Relaxed surfaces of Ti6AuIn (Pm-3)

Miller indices refer to the conventional cell with roughly a = 5.1 Å. A slab's termination, or an adsorbate's site, needn't be the most stable one. Unless it was free, the lattice is the bulk crystal's, which may come from another functional.

A (100) slab (3 Au, 3 In and 18 Ti atoms), relaxed in PBEsol with the first 8 atoms held:
24
Lattice="5.1035 0 0 0 5.1035 0 0 0 28.7059" pbc="T T F"
Ti 1.247 0 12.453
Ti 3.856 0 12.453
In 2.552 2.552 12.453
Ti 0 2.552 13.758
Au 0 0 15.005
Ti 2.552 1.247 15.005
Ti 2.552 3.856 15.005
Ti 0 2.552 16.252
In 2.552 2.552 7.161
Ti 1.291 0 7.538
Ti 3.812 0 7.538
Ti 0 2.552 8.549
Ti 2.552 1.265 9.867
Ti 2.552 3.839 9.867
Au 0 0 9.951
Ti 0 2.552 11.147
Ti 1.262 0 17.549
Ti 3.842 0 17.549
In 2.552 2.552 17.53
Ti 0 2.552 18.848
Au 0 0 20.135
Ti 2.552 1.297 20.052
Ti 2.552 3.806 20.052
Ti 0 2.552 21.187

A (100) slab (6 Au, 6 In and 36 Ti atoms), relaxed in PBEsol with the first 18 atoms held:
48
Lattice="5.1035 0 0 0 10.207 0 0 0 30.0104" pbc="T T F"
Ti 2.552 0 12.453
Ti 2.552 5.103 12.453
Au 0 0 13.701
Ti 1.247 2.552 13.701
Ti 3.856 2.552 13.701
Au 0 5.103 13.701
Ti 1.247 7.655 13.701
Ti 3.856 7.655 13.701
Ti 2.552 0 14.948
Ti 2.552 5.103 14.948
Ti 0 1.247 16.252
In 2.552 2.552 16.252
Ti 0 3.856 16.252
Ti 0 6.351 16.252
In 2.552 7.655 16.252
Ti 0 8.96 16.252
Ti 2.552 0 17.557
Ti 2.552 5.103 17.557
Ti 2.552 0 7.541
Au 0 0 8.586
Ti 1.247 2.523 8.658
Ti 3.856 2.523 8.658
Au 0 5.103 8.694
Ti 1.247 7.684 8.658
Ti 3.856 7.684 8.658
Ti 2.552 5.103 9.738
Ti 2.552 0 9.86
Ti 0 1.255 11.169
In 2.552 2.568 11.156
Ti 0 3.832 11.16
Ti 0 6.375 11.16
In 2.552 7.639 11.156
Ti 0 8.952 11.169
Au 0 0 18.744
Ti 1.257 2.522 18.836
Ti 3.846 2.522 18.836
Au 0 5.103 18.761
Ti 1.257 7.685 18.836
Ti 3.846 7.685 18.836
Ti 2.552 5.103 20.087
Ti 2.552 0 20.164
Ti 0 1.248 21.157
Ti 0 3.869 21.223
Ti 0 6.338 21.223
Ti 0 8.959 21.157
In 2.552 2.486 21.55
In 2.552 7.721 21.55
Ti 2.552 5.103 22.522

A (210) slab (10 Au, 10 In and 60 Ti atoms), relaxed in PBEsol:
80
Lattice="5.1035 0 0 0 22.8234 0 0 0 26.1117" pbc="T T F"
Au 0 22.612 7.557
In 2.552 3.405 8.239
Ti 0 4.68 8.157
Ti 0 16.031 8.208
In 2.552 14.735 8.274
Ti 2.552 0.477 8.376
Ti 2.552 11.778 8.537
Ti 1.301 20.411 8.596
Ti 3.803 20.411 8.596
Ti 2.552 6.294 8.663
Ti 1.31 9.121 8.686
Ti 3.794 9.121 8.686
Ti 2.552 17.615 8.666
Ti 0 2.305 9.095
Ti 0 13.618 9.151
Au 0 18.268 9.65
Au 0 6.914 9.652
Ti 0 0.058 10.182
Ti 0 11.404 10.208
Ti 2.552 1.721 10.68
Ti 1.264 4.578 10.681
Ti 3.84 4.578 10.681
Ti 2.552 13.112 10.738
Ti 1.264 15.939 10.711
Ti 3.839 15.939 10.711
Ti 2.552 7.456 10.808
Ti 2.552 18.847 10.773
In 2.552 21.699 10.757
In 2.552 10.278 10.897
Ti 0 9.109 11.439
Ti 0 20.53 11.363
Au 0 2.295 11.861
Au 0 13.673 11.917
Ti 0 6.87 12.528
Ti 0 18.288 12.504
Ti 2.552 2.841 12.94
Ti 2.552 14.233 13.01
Ti 1.233 22.82 13.006
Ti 3.871 22.82 13.006
In 2.552 5.706 13.056
Ti 1.233 11.415 13.106
Ti 3.871 11.415 13.106
In 2.552 17.118 13.056
Ti 2.552 20.002 13.102
Ti 2.552 8.571 13.172
Ti 0 4.541 13.584
Ti 0 15.948 13.608
Au 0 20.562 14.195
Au 0 9.117 14.251
Ti 0 2.303 14.673
Ti 0 13.705 14.749
In 2.552 1.133 15.215
Ti 2.552 3.956 15.304
Ti 2.552 15.388 15.339
Ti 1.264 6.834 15.43
Ti 3.84 6.834 15.43
Ti 2.552 9.691 15.432
In 2.552 12.536 15.354
Ti 1.264 18.296 15.401
Ti 3.839 18.296 15.401
Ti 2.552 21.123 15.374
Ti 0 0.008 15.904
Ti 0 11.354 15.929
Au 0 4.498 16.46
Au 0 15.967 16.462
Ti 0 9.107 17.017
Ti 0 20.617 16.961
Ti 1.31 2.291 17.426
Ti 3.794 2.291 17.426
Ti 2.552 5.118 17.448
Ti 2.552 16.62 17.445
Ti 1.301 13.824 17.515
Ti 3.803 13.824 17.515
Ti 2.552 22.457 17.575
Ti 2.552 10.935 17.735
In 2.552 19.5 17.838
In 2.552 8.006 17.872
Ti 0 18.204 17.904
Ti 0 6.732 17.954
Au 0 11.623 18.555

A (211) slab (5 Au, 5 In and 30 Ti atoms), relaxed in PBEsol:
40
Lattice="7.2174 0 0 0 8.8395 0 0 0 24.0991" pbc="T T F"
Ti 6.09 6.606 7.522
Ti 0.945 2.265 7.582
In 3.652 1.392 7.695
Ti 5.496 3.628 7.941
Ti 1.769 7.964 7.863
Au 3.565 5.843 8.045
Ti 6.368 0.76 8.426
Ti 0.817 5.13 8.386
Ti 2.688 3.663 9.393
Ti 4.487 8.131 9.465
Ti 1.84 0.748 9.928
Au 0.003 2.937 10.02
Ti 5.475 5.116 9.976
In 7.213 7.372 9.975
Ti 4.546 2.185 10.42
Ti 2.694 6.672 10.494
Ti 6.296 0.757 11.519
Ti 0.876 5.128 11.531
Au 3.609 0 12.05
Ti 1.815 2.184 12.024
In 3.609 4.42 12.05
Ti 5.402 6.655 12.075
Ti 6.341 3.712 12.568
Ti 0.922 8.083 12.58
Ti 4.524 2.167 13.605
Ti 2.672 6.655 13.679
In 0.004 1.468 14.124
Ti 1.743 3.723 14.123
Au 7.214 5.903 14.08
Ti 5.377 8.091 14.171
Ti 2.73 0.709 14.634
Ti 4.529 5.177 14.706
Ti 6.4 3.71 15.713
Ti 0.849 8.079 15.674
Au 3.653 2.996 16.054
Ti 5.448 0.876 16.236
Ti 1.722 5.212 16.158
In 3.566 7.447 16.404
Ti 6.272 6.575 16.517
Ti 1.128 2.234 16.578

A (111) slab (8 Au, 8 In and 48 Ti atoms), relaxed in PBEsol:
64
Lattice="7.2174 0 0 0 12.5009 0 0 0 26.486" pbc="T T F"
Au 0.005 12.496 7.642
Ti 2.819 0.547 8.181
Ti 5.315 2.114 8.18
Ti 2.702 3.354 8.244
Ti 1.591 8.498 8.249
Ti 6.311 9.818 8.194
Ti 6.508 6.914 8.256
In 7.209 4.183 8.626
In 3.62 10.399 8.678
Ti 4.511 4.671 9.523
Ti 1.796 6.255 9.516
Ti 4.529 7.824 9.545
Ti 5.344 0.006 9.601
Ti 0.93 1.614 9.582
Ti 0.94 10.888 9.603
Au 3.622 2.071 10.383
Au 7.205 8.345 10.411
Ti 6.277 2.641 10.989
Ti 1.792 4.144 10.976
Ti 6.345 5.741 10.991
Ti 2.684 8.868 11.018
Ti 5.416 10.368 11.029
Ti 2.75 11.994 11.02
In 0.002 0.004 11.772
In 3.606 6.247 11.751
Ti 4.492 0.493 12.521
Ti 1.806 2.115 12.492
Ti 4.522 3.636 12.485
Ti 0.882 6.763 12.49
Ti 5.4 8.353 12.519
Ti 0.941 9.891 12.524
Au 7.211 4.172 13.225
Au 3.615 10.412 13.261
Ti 6.334 1.591 13.965
Ti 2.668 4.693 13.962
Ti 5.426 6.232 13.967
Ti 2.726 7.821 13.996
Ti 6.304 10.949 14
Ti 1.803 12.469 13.994
In 3.606 2.08 14.714
In 0.003 8.338 14.735
Ti 0.858 2.59 15.466
Ti 5.41 4.217 15.456
Ti 0.925 5.716 15.468
Ti 4.481 8.843 15.495
Ti 1.817 10.44 15.51
Ti 4.55 11.944 15.497
Au 7.205 0.012 16.103
Au 3.621 6.239 16.075
Ti 2.678 0.469 16.904
Ti 5.482 2.078 16.885
Ti 2.669 3.696 16.883
Ti 6.297 6.76 16.941
Ti 1.813 8.329 16.97
Ti 6.315 9.914 16.963
In 7.207 4.185 17.808
In 3.617 10.402 17.86
Ti 2.018 6.086 18.237
Ti 4.319 7.671 18.229
Ti 0.907 11.23 18.242
Ti 0.79 1.537 18.305
Ti 4.515 4.766 18.292
Ti 5.511 12.471 18.306
Au 3.603 2.088 18.844

A (201) slab (10 Au, 10 In and 60 Ti atoms), relaxed in PBEsol:
80
Lattice="5.1035 0 0 0 22.8234 0 0 0 26.1117" pbc="T T F"
In 2.552 1.186 7.247
Ti 2.552 19.602 8.066
Ti 2.552 8.259 8.155
Ti 0 0.52 8.428
Ti 1.263 3.342 8.632
Ti 3.841 3.342 8.632
Ti 0 6.556 8.599
Au 0 9.326 8.554
Ti 0 12.086 8.575
Ti 0 17.834 8.558
Au 0 20.598 8.571
Ti 1.205 14.681 8.699
Ti 3.899 14.681 8.699
Ti 2.552 10.42 9.094
Ti 2.552 21.717 9.065
In 2.552 5.725 9.486
In 2.552 17.082 9.475
Ti 2.552 1.131 10.173
Ti 2.552 12.576 10.206
Ti 0 5.146 10.743
Ti 1.261 7.98 10.735
Ti 3.843 7.98 10.735
Ti 1.26 19.343 10.719
Ti 3.843 19.343 10.719
Au 0 2.272 10.787
Ti 0 10.95 10.809
Ti 0 16.548 10.776
Ti 0 22.344 10.775
Au 0 13.694 10.91
Ti 2.552 3.43 11.31
Ti 2.552 14.833 11.367
In 2.552 10.268 11.938
In 2.552 21.651 11.896
Ti 2.552 5.767 12.484
Ti 2.552 17.178 12.487
Ti 1.258 1.143 13.008
Ti 3.846 1.143 13.008
Ti 0 4.009 13.019
Ti 0 21.078 13.037
Au 0 6.847 13.056
Ti 0 9.685 13.093
Ti 1.258 12.551 13.104
Ti 3.846 12.551 13.104
Ti 0 15.44 13.075
Au 0 18.259 13.056
Ti 2.552 7.927 13.627
Ti 2.552 19.339 13.624
In 2.552 3.426 14.174
In 2.552 14.867 14.216
Ti 2.552 21.684 14.744
Ti 2.552 10.264 14.802
Au 0 0 15.201
Ti 0 2.744 15.302
Au 0 11.422 15.325
Ti 0 14.174 15.336
Ti 0 19.97 15.336
Ti 1.261 5.714 15.376
Ti 3.843 5.714 15.376
Ti 0 8.548 15.369
Ti 1.26 17.174 15.393
Ti 3.843 17.174 15.393
Ti 2.552 1.118 15.906
Ti 2.552 12.563 15.938
In 2.552 7.969 16.626
In 2.552 19.435 16.636
Ti 2.552 3.274 17.018
Ti 2.552 14.801 17.047
Ti 1.205 21.836 17.412
Ti 3.899 21.836 17.412
Ti 0 1.608 17.537
Ti 0 7.138 17.513
Ti 1.263 10.352 17.48
Ti 3.841 10.352 17.48
Au 0 15.92 17.541
Au 0 4.368 17.558
Ti 0 18.684 17.553
Ti 0 13.175 17.683
Ti 2.552 5.435 17.957
Ti 2.552 16.916 18.046
In 2.552 12.508 18.865

A (110) slab (6 Au, 6 In and 36 Ti atoms), relaxed in PBEsol:
48
Lattice="5.1035 0 0 0 14.4348 0 0 0 25.5261" pbc="T T F"
Ti 1.181 12.588 7.632
Ti 3.923 12.588 7.632
Ti 0 1.059 8.341
Ti 2.552 9.925 8.448
Ti 2.552 2.921 8.477
Ti 0 8.263 8.459
In 2.552 7.088 8.933
In 2.552 0.14 9.031
Au 0 10.801 9.191
Au 0 3.64 9.278
Ti 2.552 11.792 10.001
Ti 0 6.265 10.102
Ti 0 13.606 10.061
Ti 2.552 4.508 10.168
Ti 1.264 8.939 10.9
Ti 3.84 8.939 10.9
Ti 1.263 1.817 10.959
Ti 3.841 1.817 10.959
Ti 0 11.76 11.817
Ti 2.552 13.594 11.839
Ti 0 4.59 11.939
Ti 2.552 6.308 11.876
In 2.552 10.835 12.682
Au 0 0 12.763
In 2.552 3.599 12.844
Au 0 7.217 12.763
Ti 0 9.845 13.587
Ti 2.552 0.841 13.688
Ti 0 2.675 13.709
Ti 2.552 8.127 13.651
Ti 1.264 5.496 14.626
Ti 3.84 5.496 14.626
Ti 1.263 12.618 14.567
Ti 3.841 12.618 14.567
Ti 0 8.17 15.424
Ti 2.552 9.927 15.358
Ti 0 0.829 15.465
Ti 2.552 2.643 15.525
Au 0 10.795 16.248
Au 0 3.634 16.335
In 2.552 14.295 16.495
In 2.552 7.347 16.593
Ti 2.552 11.513 17.049
Ti 2.552 4.51 17.078
Ti 0 6.172 17.067
Ti 0 13.376 17.186
Ti 1.181 1.847 17.894
Ti 3.923 1.847 17.894

A (321) slab (8 Au, 8 In and 48 Ti atoms), relaxed in PBEsol:
64
Lattice="8.8395 0 0 2.9465 11.0248 0 0 0 24.9144" pbc="T T F"
In 1.349 3.174 7.512
Ti 3.633 1.551 7.574
Ti 7.957 9.755 7.65
Ti 2.378 5.803 7.848
Ti 0.97 0.398 7.891
Au 5.826 3.205 7.941
Ti 8.011 4.992 7.988
Ti 6.564 7.697 8.066
Ti 3.617 8.314 8.75
Ti 5.138 5.8 8.78
In 10.383 10.24 8.879
Ti 9.566 7.433 8.998
Ti 8.1 2.039 9.14
Au 5.819 10.164 9.066
Ti 5.121 0.884 9.376
Ti 3.631 3.793 9.394
Ti 2.165 1.762 10.02
Ti 9.609 4.559 10.015
Ti 6.718 3.545 10.445
In 7.376 6.317 10.42
Ti 8.155 9.084 10.376
Au 2.936 6.302 10.473
Ti 3.651 10.828 10.744
Ti 5.123 8.061 10.764
Ti 6.649 0.54 11.416
Ti 11.004 8.835 11.41
In 4.438 2.348 11.754
Au 8.847 2.36 11.793
Ti 5.144 5.125 11.777
Ti 6.631 10.597 11.755
Ti 2.183 4.108 12.087
Ti 9.594 6.904 12.094
Ti 8.085 4.908 12.82
Ti 6.657 7.704 12.828
Ti 3.695 6.688 13.137
Au 8.832 9.453 13.122
Ti 2.208 1.216 13.159
In 4.401 9.464 13.16
Ti 8.083 0.248 13.498
Ti 6.675 2.977 13.504
Ti 5.188 0.984 14.171
Ti 3.717 3.751 14.15
Au 5.903 5.51 14.441
Ti 9.524 2.729 14.538
In 10.303 5.496 14.495
Ti 10.961 8.267 14.47
Ti 8.07 7.253 14.9
Ti 6.674 10.05 14.895
Ti 5.208 8.02 15.52
Ti 3.718 10.929 15.539
Au 3.021 1.648 15.848
Ti 9.579 9.773 15.775
Ti 8.113 4.379 15.917
In 7.296 1.572 16.035
Ti 3.702 6.012 16.135
Ti 5.223 3.498 16.164
Ti 2.275 4.115 16.848
Ti 9.668 6.82 16.926
Ti 4.923 0.39 17.023
Au 3.014 8.607 16.974
Ti 6.461 6.009 17.066
Ti 0.883 2.058 17.265
Ti 5.207 10.261 17.34
In 7.491 8.638 17.402

A (312) slab (8 Au, 8 In and 48 Ti atoms), relaxed in PBEsol:
64
Lattice="8.8395 0 0 -2.9465 11.0248 0 0 0 24.9757" pbc="T T F"
Ti 4.931 9.384 7.533
In -1.52 7.808 7.594
Ti 0.986 1.206 7.692
Ti 3.743 5.334 7.798
Au 2.805 7.864 7.903
Ti 2.108 10.547 7.916
Ti -0.614 3.421 8.146
Ti 0.728 6.039 8.09
Ti 5.022 2.641 8.695
Ti 6.699 5.214 8.82
In 7.319 0.841 8.887
Ti 2.147 3.58 9.027
Au 3.008 0.767 9.115
Ti 0.668 9.035 9.109
Ti -2.294 10.017 9.406
Ti 5.175 7.278 9.455
Ti 2.174 6.413 10.13
Ti 3.719 9.306 10.099
Ti 0.717 1.974 10.399
Ti -0.725 7.455 10.415
Au 0.008 4.716 10.487
In 4.414 4.713 10.454
Ti 5.191 0.272 10.778
Ti 6.637 2.941 10.783
Ti -0.778 10.419 11.433
Ti 3.694 2.149 11.451
Ti 8.047 0.373 11.793
Ti 6.658 5.929 11.788
In 1.486 8.681 11.816
Au 5.904 8.652 11.799
Ti 2.189 4.15 12.151
Ti 3.705 6.896 12.162
Ti -0.759 3.342 12.814
Ti 0.758 6.088 12.825
In 1.46 1.556 13.16
Au 5.882 1.585 13.176
Ti 5.128 4.308 13.187
Ti 3.739 9.864 13.182
Ti -0.748 8.089 13.524
Ti 0.778 10.843 13.543
Ti 5.149 7.297 14.193
Ti -2.244 9.965 14.198
In -1.467 5.524 14.522
Au 2.938 5.521 14.488
Ti 3.672 2.783 14.56
Ti 2.229 8.264 14.577
Ti 0.772 3.824 14.846
Ti 8.067 0.931 14.876
Ti 6.611 2.959 15.52
Ti 5.241 0.22 15.57
Ti 2.279 1.202 15.866
Ti 0.8 6.658 15.949
Au -0.062 9.471 15.86
In 4.467 9.396 16.089
Ti 5.087 5.024 16.156
Ti 6.764 7.597 16.281
Ti 3.56 6.817 16.83
Ti 2.219 4.198 16.886
Au 0.141 2.374 17.072
Ti -2.108 10.715 17.059
Ti -0.796 4.904 17.178
Ti 1.961 9.032 17.284
Ti 6.855 0.854 17.443
In 4.466 2.429 17.382

A (221) slab (12 Au, 12 In and 72 Ti atoms), relaxed in PBEsol:
96
Lattice="7.2174 0 0 0 21.6522 0 0 0 24.9452" pbc="T T F"
Ti 6.464 2.164 7.512
Au 0.006 4.817 7.617
Ti 1.009 7.386 7.599
Ti 1.756 0.325 8.037
In 3.767 7.267 7.97
Ti 5.669 11.195 8.094
In 7.214 18.132 8.124
Ti 4.474 4.428 8.275
Ti 2.552 9.825 8.303
Ti 0.838 15.447 8.399
Ti 6.08 20.799 8.36
Ti 1.802 2.89 8.639
Ti 5.605 13.893 8.703
Ti 6.395 7.001 9.05
Ti 0.829 12.534 9.032
Ti 4.461 1.555 9.055
Au 0.076 9.576 9.076
Ti 2.78 17.857 9.101
Au 3.59 20.463 9.249
Ti 1.947 5.337 9.466
Ti 5.45 16.199 9.564
In 3.585 12.114 9.717
Ti 6.282 3.837 9.931
Ti 4.502 9.392 9.918
Ti 2.65 14.835 9.94
In 7.174 1.162 9.999
Ti 0.835 20.111 10.01
Ti 1.951 7.803 10.254
Ti 5.439 18.655 10.383
Ti 4.572 6.303 10.63
Ti 6.309 11.761 10.734
Ti 2.694 0.946 10.776
Au 3.629 3.582 10.78
Ti 0.855 17.158 10.801
Au 0.003 14.458 10.854
Ti 1.843 10.245 11.103
Ti 5.418 21.004 11.295
Ti 0.939 3.295 11.625
In 0.065 6.014 11.568
Ti 6.324 8.728 11.554
Ti 4.507 14.141 11.608
In 3.591 16.858 11.669
Ti 2.614 19.522 11.685
Ti 1.82 12.687 11.971
Ti 5.391 1.819 12.119
Ti 2.781 5.725 12.387
Au 3.648 8.431 12.394
Ti 4.472 11.158 12.43
Ti 6.354 16.509 12.516
Ti 0.828 0.29 12.558
Au 7.178 19.236 12.551
Ti 5.435 4.195 12.827
Ti 1.789 14.98 12.974
Ti 2.67 2.719 13.32
Ti 0.995 8.145 13.26
In 0.017 10.809 13.276
Ti 6.319 13.526 13.337
In 3.544 0.001 13.377
Ti 4.502 18.939 13.391
Ti 5.408 6.663 13.65
Ti 1.766 17.422 13.842
Ti 2.754 10.508 14.144
Au 3.606 13.209 14.091
Au 7.197 2.432 14.165
Ti 0.914 5.069 14.169
Ti 4.517 15.905 14.211
Ti 6.254 21.364 14.315
Ti 5.387 9.012 14.562
Ti 1.658 19.863 14.692
In 3.652 4.853 14.946
Ti 2.774 7.556 14.935
Ti 4.544 2.178 15.014
Ti 0.959 12.832 15.005
Ti 6.324 18.275 15.027
In 0.024 15.552 15.228
Ti 5.376 11.468 15.382
Ti 1.661 0.678 15.479
Au 0.018 7.204 15.696
Ti 0.829 9.81 15.844
Ti 6.365 4.46 15.891
Ti 2.779 15.133 15.913
Au 3.533 18.091 15.87
Ti 4.431 20.666 15.895
Ti 5.221 13.774 16.242
Ti 1.807 3.124 16.306
Ti 2.77 12.22 16.547
Ti 4.746 6.868 16.585
Ti 1.057 17.842 16.642
Ti 6.352 1.587 16.67
In 3.612 9.535 16.821
Ti 1.852 5.69 16.908
Ti 5.157 16.472 16.852
In 7.059 20.399 16.975
Au 3.603 1.198 17.329
Ti 2.6 20.281 17.346
Ti 4.362 3.85 17.434
